Relaxed surfaces of HfTiN2 (P4/mmm)

Miller indices refer to the conventional cell with roughly a = 3.1 Å, c = 4.4 Å. A slab's termination, or an adsorbate's site, needn't be the most stable one. Unless it was free, the lattice is the bulk crystal's, which may come from another functional.

A (110) slab with H added as an adsorbate (1 H, 8 Hf, 16 N and 8 Ti atoms), relaxed in r2SCAN with the first 16 atoms held:
33
Lattice="4.3949 4.4069 0 -4.3949 4.4069 0 0 0 21.6103" pbc="T T F"
N 0 2.203 6.199
N 0 6.61 6.199
Hf 0 0 6.311
N -2.197 4.407 6.27
Hf 0 4.407 6.311
N 2.197 4.407 6.27
Ti -2.197 2.203 6.461
Ti 2.197 2.203 6.461
N 0 0 8.383
N -2.197 2.203 8.444
N 2.197 2.203 8.444
N 0 4.407 8.383
Hf 0 2.203 8.484
Hf 0 6.61 8.484
Ti -2.197 4.407 8.558
Ti 2.197 4.407 8.558
Hf 0 0.034 10.633
Ti -2.148 2.203 10.592
Ti 2.148 2.203 10.591
Hf 0 4.373 10.633
N 0 2.203 10.738
N -2.197 4.406 10.676
N 2.198 4.407 10.676
N 0 6.61 10.748
Ti -2.197 4.405 12.657
Ti 2.198 4.408 12.657
N -2.195 2.203 12.803
N 2.197 2.203 12.799
Hf -0.001 6.61 12.805
N 0.001 4.412 12.867
N 0.001 8.809 12.867
Hf 0.003 2.203 13.107
H 0.005 2.203 14.989

A (110) slab with H added as an adsorbate (1 H, 8 Hf, 16 N and 8 Ti atoms), relaxed in r2SCAN with the first 16 atoms held:
33
Lattice="4.3949 4.4069 0 -4.3949 4.4069 0 0 0 21.6103" pbc="T T F"
N 0 2.203 6.199
N 0 6.61 6.199
Hf 0 0 6.311
N -2.197 4.407 6.27
Hf 0 4.407 6.311
N 2.197 4.407 6.27
Ti -2.197 2.203 6.461
Ti 2.197 2.203 6.461
N 0 0 8.383
N -2.197 2.203 8.444
N 2.197 2.203 8.444
N 0 4.407 8.383
Hf 0 2.203 8.484
Hf 0 6.61 8.484
Ti -2.197 4.407 8.558
Ti 2.197 4.407 8.558
Ti -2.197 2.238 10.571
Hf -4.375 4.407 10.637
Hf -0.02 4.407 10.637
Ti -2.197 6.576 10.571
N -2.197 4.407 10.673
N 2.197 4.407 10.678
N 0 2.203 10.756
N 0 6.61 10.756
Ti 2.197 4.407 12.639
Hf 0 2.203 12.835
N 2.197 2.225 12.794
Hf 0 6.61 12.835
N 2.197 6.589 12.794
Ti -2.197 4.407 12.852
N 0.03 4.407 12.88
N 4.365 4.407 12.88
H -2.197 4.407 14.624

A (110) slab with N added as an adsorbate (8 Hf, 17 N and 8 Ti atoms), relaxed in r2SCAN with the first 16 atoms held:
33
Lattice="4.3949 4.4069 0 -4.3949 4.4069 0 0 0 21.6103" pbc="T T F"
N 0 2.203 6.199
N 0 6.61 6.199
Hf 0 0 6.311
N -2.197 4.407 6.27
Hf 0 4.407 6.311
N 2.197 4.407 6.27
Ti -2.197 2.203 6.461
Ti 2.197 2.203 6.461
N 0 0 8.383
N -2.197 2.203 8.444
N 2.197 2.203 8.444
N 0 4.407 8.383
Hf 0 2.203 8.484
Hf 0 6.61 8.484
Ti -2.197 4.407 8.558
Ti 2.197 4.407 8.558
Ti -2.243 2.262 10.599
Hf -0.031 4.436 10.637
Ti -2.159 6.567 10.605
N -0.026 2.189 10.733
Hf -4.352 4.363 10.662
N -2.196 4.395 10.712
N 2.206 4.424 10.676
N 0.015 6.608 10.794
N 2.153 2.327 12.621
Ti 2.183 4.387 12.627
Hf -0.033 2.183 12.812
N 0.142 4.332 12.753
N 4.368 4.394 12.944
N 2.19 6.554 12.905
Hf -0.057 6.553 13.139
Ti -2.068 4.567 13.208
N -1.275 5.425 14.499

A (110) slab with N added as an adsorbate (8 Hf, 17 N and 8 Ti atoms), relaxed in r2SCAN with the first 16 atoms held:
33
Lattice="4.3949 4.4069 0 -4.3949 4.4069 0 0 0 21.6103" pbc="T T F"
N 0 2.203 6.199
N 0 6.61 6.199
Hf 0 0 6.311
N -2.197 4.407 6.27
Hf 0 4.407 6.311
N 2.197 4.407 6.27
Ti -2.197 2.203 6.461
Ti 2.197 2.203 6.461
N 0 0 8.383
N -2.197 2.203 8.444
N 2.197 2.203 8.444
N 0 4.407 8.383
Hf 0 2.203 8.484
Hf 0 6.61 8.484
Ti -2.197 4.407 8.558
Ti 2.197 4.407 8.558
Ti -2.197 6.544 10.518
Ti -2.197 2.228 10.569
Hf -4.388 4.4 10.642
Hf -0.007 4.4 10.642
N -2.197 4.384 10.73
N 2.197 4.433 10.669
N -0.018 2.202 10.767
N 0.018 6.609 10.767
N 2.197 2.313 12.567
Ti 2.197 4.529 12.635
Ti -2.197 4.399 12.776
N -2.197 2.231 12.884
Hf 0.047 2.186 12.915
N 0.056 4.397 12.896
N 4.339 4.397 12.896
Hf -0.047 6.593 12.915
N -2.197 6.159 13.897

A (110) slab with N added as an adsorbate (8 Hf, 17 N and 8 Ti atoms), relaxed in r2SCAN with the first 16 atoms held:
33
Lattice="4.3949 4.4069 0 -4.3949 4.4069 0 0 0 21.6103" pbc="T T F"
N 0 2.203 6.199
N 0 6.61 6.199
Hf 0 0 6.311
N -2.197 4.407 6.27
Hf 0 4.407 6.311
N 2.197 4.407 6.27
Ti -2.197 2.203 6.461
Ti 2.197 2.203 6.461
N 0 0 8.383
N -2.197 2.203 8.444
N 2.197 2.203 8.444
N 0 4.407 8.383
Hf 0 2.203 8.484
Hf 0 6.61 8.484
Ti -2.197 4.407 8.558
Ti 2.197 4.407 8.558
Ti -2.197 2.256 10.611
Hf -4.366 4.407 10.646
N -2.197 4.407 10.634
Hf -0.029 4.407 10.646
Ti -2.197 6.558 10.611
N 2.197 4.407 10.701
N 0 2.203 10.777
N 0 6.61 10.777
Ti 2.197 4.407 12.653
N 2.197 2.276 12.779
N 0.081 4.407 12.849
N 4.314 4.407 12.849
N 2.197 6.538 12.779
Hf 0 2.203 12.898
Hf 0 6.61 12.898
Ti -2.197 4.407 13.282
N -2.197 4.407 14.92

A (110) slab (8 Hf, 16 N and 8 Ti atoms), relaxed in HSE06+D4 with the first 16 atoms held:
32
Lattice="4.3949 4.4069 0 -4.3949 4.4069 0 0 0 21.6103" pbc="T T F"
N 0 2.203 6.199
N 0 6.61 6.199
Hf 0 0 6.311
N -2.197 4.407 6.27
Hf 0 4.407 6.311
N 2.197 4.407 6.27
Ti -2.197 2.203 6.461
Ti 2.197 2.203 6.461
N 0 0 8.383
N -2.197 2.203 8.444
N 2.197 2.203 8.444
N 0 4.407 8.383
Hf 0 2.203 8.484
Hf 0 6.61 8.484
Ti -2.197 4.407 8.558
Ti 2.197 4.407 8.558
Ti -2.197 2.203 10.497
Ti 2.197 2.203 10.497
Hf 0 0 10.59
N -2.197 4.407 10.637
Hf 0 4.407 10.59
N 2.197 4.407 10.637
N 0 2.203 10.694
N 0 6.61 10.694
Ti -2.197 4.407 12.568
Ti 2.197 4.407 12.568
Hf 0 2.203 12.746
Hf 0 6.61 12.746
N -2.197 2.203 12.776
N 2.197 2.203 12.776
N 0 0 12.867
N 0 4.407 12.867

A (110) slab with H added as an adsorbate (1 H, 8 Hf, 16 N and 8 Ti atoms), relaxed in HSE06+D4 with the first 16 atoms held:
33
Lattice="4.3949 4.4069 0 -4.3949 4.4069 0 0 0 21.6103" pbc="T T F"
N 0 2.203 6.199
N 0 6.61 6.199
Hf 0 0 6.311
N -2.197 4.407 6.27
Hf 0 4.407 6.311
N 2.197 4.407 6.27
Ti -2.197 2.203 6.461
Ti 2.197 2.203 6.461
N 0 0 8.383
N -2.197 2.203 8.444
N 2.197 2.203 8.444
N 0 4.407 8.383
Hf 0 2.203 8.484
Hf 0 6.61 8.484
Ti -2.197 4.407 8.558
Ti 2.197 4.407 8.558
Ti -2.142 2.203 10.524
Ti 2.142 2.203 10.523
Hf 0 0.034 10.6
N -2.197 4.407 10.648
Hf 0 4.373 10.6
N 2.197 4.407 10.648
N 0 2.203 10.71
N -0.001 6.61 10.714
Ti -2.197 4.405 12.583
Ti 2.198 4.409 12.583
N 2.198 2.203 12.739
N 2.197 6.61 12.738
N 0 4.415 12.825
Hf -0.001 6.61 12.758
N 0 8.806 12.825
Hf 0.001 2.203 13.044
H -0.004 2.203 14.932

A (110) slab with N added as an adsorbate (8 Hf, 17 N and 8 Ti atoms), relaxed in HSE06+D4 with the first 16 atoms held:
33
Lattice="4.3949 4.4069 0 -4.3949 4.4069 0 0 0 21.6103" pbc="T T F"
N 0 2.203 6.199
N 0 6.61 6.199
Hf 0 0 6.311
N -2.197 4.407 6.27
Hf 0 4.407 6.311
N 2.197 4.407 6.27
Ti -2.197 2.203 6.461
Ti 2.197 2.203 6.461
N 0 0 8.383
N -2.197 2.203 8.444
N 2.197 2.203 8.444
N 0 4.407 8.383
Hf 0 2.203 8.484
Hf 0 6.61 8.484
Ti -2.197 4.407 8.558
Ti 2.197 4.407 8.558
Ti -2.243 2.281 10.541
Hf -0.031 4.429 10.6
N 2.2 4.427 10.644
Ti -2.165 6.523 10.56
Hf 0.033 8.77 10.621
N -0.035 2.183 10.708
N -2.202 4.385 10.692
N 0.019 6.602 10.775
N 2.145 2.342 12.554
Ti 2.171 4.374 12.556
N 0.161 4.321 12.713
Hf -0.041 2.18 12.768
N 2.184 6.541 12.846
N 4.355 4.387 12.901
Hf -0.058 6.552 13.047
Ti -2.086 4.559 13.116
N -1.32 5.392 14.391

A (110) slab with N added as an adsorbate (8 Hf, 17 N and 8 Ti atoms), relaxed in HSE06+D4 with the first 16 atoms held:
33
Lattice="4.3949 4.4069 0 -4.3949 4.4069 0 0 0 21.6103" pbc="T T F"
N 0 2.203 6.199
N 0 6.61 6.199
Hf 0 0 6.311
N -2.197 4.407 6.27
Hf 0 4.407 6.311
N 2.197 4.407 6.27
Ti -2.197 2.203 6.461
Ti 2.197 2.203 6.461
N 0 0 8.383
N -2.197 2.203 8.444
N 2.197 2.203 8.444
N 0 4.407 8.383
Hf 0 2.203 8.484
Hf 0 6.61 8.484
Ti -2.197 4.407 8.558
Ti 2.197 4.407 8.558
Ti -2.197 2.259 10.52
Ti -2.197 6.484 10.472
Hf -0.001 4.396 10.607
N 2.197 4.445 10.634
Hf 0.001 8.803 10.607
N -0.017 2.199 10.731
N -2.197 4.369 10.7
N 0.017 6.606 10.731
N 2.197 2.34 12.51
Ti 2.197 4.536 12.565
Ti -2.197 4.387 12.708
N -2.197 2.207 12.815
Hf 0.063 2.174 12.86
N 0.082 4.386 12.857
N 4.313 4.386 12.857
Hf -0.063 6.581 12.86
N -2.197 6.116 13.809

A (110) slab with O added as an adsorbate (8 Hf, 16 N, 1 O and 8 Ti atoms), relaxed in r2SCAN with the first 16 atoms held:
33
Lattice="4.3949 4.4069 0 -4.3949 4.4069 0 0 0 21.6103" pbc="T T F"
N 0 2.203 6.199
N 0 6.61 6.199
Hf 0 0 6.311
N -2.197 4.407 6.27
Hf 0 4.407 6.311
N 2.197 4.407 6.27
Ti -2.197 2.203 6.461
Ti 2.197 2.203 6.461
N 0 0 8.383
N -2.197 2.203 8.444
N 2.197 2.203 8.444
N 0 4.407 8.383
Hf 0 2.203 8.484
Hf 0 6.61 8.484
Ti -2.197 4.407 8.558
Ti 2.197 4.407 8.558
Ti -2.197 2.264 10.578
Hf -4.372 4.407 10.633
Hf -0.023 4.407 10.633
Ti -2.197 6.55 10.578
N -2.197 4.407 10.675
N 2.197 4.407 10.702
N 0 2.203 10.753
N 0 6.61 10.753
Ti 2.197 4.407 12.647
Hf 0 2.204 12.837
N 2.197 2.241 12.806
Hf 0 6.61 12.837
N 2.197 6.572 12.806
N 0.035 4.407 12.87
N 4.36 4.407 12.87
Ti -2.197 4.407 13.243
O -2.197 4.407 14.878

A (110) slab with O added as an adsorbate (8 Hf, 16 N, 1 O and 8 Ti atoms), relaxed in r2SCAN with the first 16 atoms held:
33
Lattice="4.3949 4.4069 0 -4.3949 4.4069 0 0 0 21.6103" pbc="T T F"
N 0 2.203 6.199
N 0 6.61 6.199
Hf 0 0 6.311
N -2.197 4.407 6.27
Hf 0 4.407 6.311
N 2.197 4.407 6.27
Ti -2.197 2.203 6.461
Ti 2.197 2.203 6.461
N 0 0 8.383
N -2.197 2.203 8.444
N 2.197 2.203 8.444
N 0 4.407 8.383
Hf 0 2.203 8.484
Hf 0 6.61 8.484
Ti -2.197 4.407 8.558
Ti 2.197 4.407 8.558
Ti -2.131 2.203 10.623
Ti 2.131 2.203 10.623
Hf 0 0.043 10.652
N 0 2.203 10.694
N -2.197 4.407 10.684
Hf 0 4.364 10.652
N 2.197 4.407 10.684
N 0 6.61 10.758
Ti -2.197 4.407 12.672
Ti 2.197 4.407 12.672
N 0 4.433 12.849
N -2.185 6.61 12.78
Hf 0 6.61 12.841
N 2.185 6.61 12.78
N 0 8.788 12.85
Hf 0 2.203 13.384
O 0 2.205 15.155
